K6O2Te (P-31m)

This crystal was built from K6O2Se (P-31m; itself a constructed crystal) by replacing Se by Te.

Method
HSE06: hybrid DFT (our DFT code), gave the structure
r2SCAN: meta-GGA DFT (our DFT code), relaxed for itself
DD-r2SCANH+SOC: dielectric-dependent hybrid DFT (our DFT code), at the HSE06 geometry
SevenNet-l3i5: machine-learned potential, relaxed for itself

Computing times, on virtual CPUs of a shared AMD EPYC server
Method | k-points | One run
HSE06 (our DFT code) | 4×4×4 | 64 s on 2 CPUs
r2SCAN (our DFT code) | 4×4×4 | 39 s on 1 CPU
MVS (VASP) | 4×4×4 | not given
mBJ (VASP) | 4×4×4 | not given
DD-r2SCANH+SOC (our DFT code) | 2×2×2 | 4.5 min on 2 CPUs
SevenNet-l3i5 | n/a | under 1 s on 1 CPU
One run is the wall time to compute the 9-atom cell from scratch, at fixed geometry with those k-points, plus any analysis of its bands, orbitals and charges, which differs between methods. One run of DD-r2SCANH+SOC (our DFT code) leaves out the run for its permittivity.

DD-r2SCANH is a dielectric-dependent global hybrid on r2SCAN, whose share of exact exchange is 1/ε∞. By the cell's electronic permittivity in r2SCAN, 1/ε∞ is 32.1%.

Structure
The crystal is trigonal (P-31m). Its primitive cell in fractional coordinates:
a, b, c = 7.037, 7.037, 7.29 Å; α, β, γ = 90°, 90°, 120°
O 0.3333 0.6667 0
O 0.6667 0.3333 0
K 0.3943 0 0.1986
K 0.6057 0 0.8014
K 0 0.3943 0.1986
K 0 0.6057 0.8014
K 0.6057 0.6057 0.1986
K 0.3943 0.3943 0.8014
Te 0 0 0.5

K has 2 O at 2.60 and 1 Te at 3.54 Å.

Properties
Property | Method and value
Band gap (eV) | HSE06 gives 2.03, r2SCAN gives 1.27, DD-r2SCANH+SOC gives 3.38
Formation energy (eV/atom) | HSE06 gives −1.028, r2SCAN gives −1.161, SevenNet-l3i5 gives −1.055
Volume per atom (Å³) | HSE06 gives 34.74, r2SCAN gives 34.42, SevenNet-l3i5 gives 33.07
Bulk modulus (GPa) | SevenNet-l3i5 gives 24
Harmonic-mean electron mass (m_e) | r2SCAN gives 0.378
Shear modulus (GPa) | SevenNet-l3i5 gives 9

In HSE06 the gap is direct. mBJ in the program VASP disagrees on the harmonic-mean electron mass, giving 0.565 m_e.

Stability
At 0 K, HSE06 finds no imaginary vibration at the zone centre, though PBEsol in our DFT code finds a vibration that is very soft or unstable.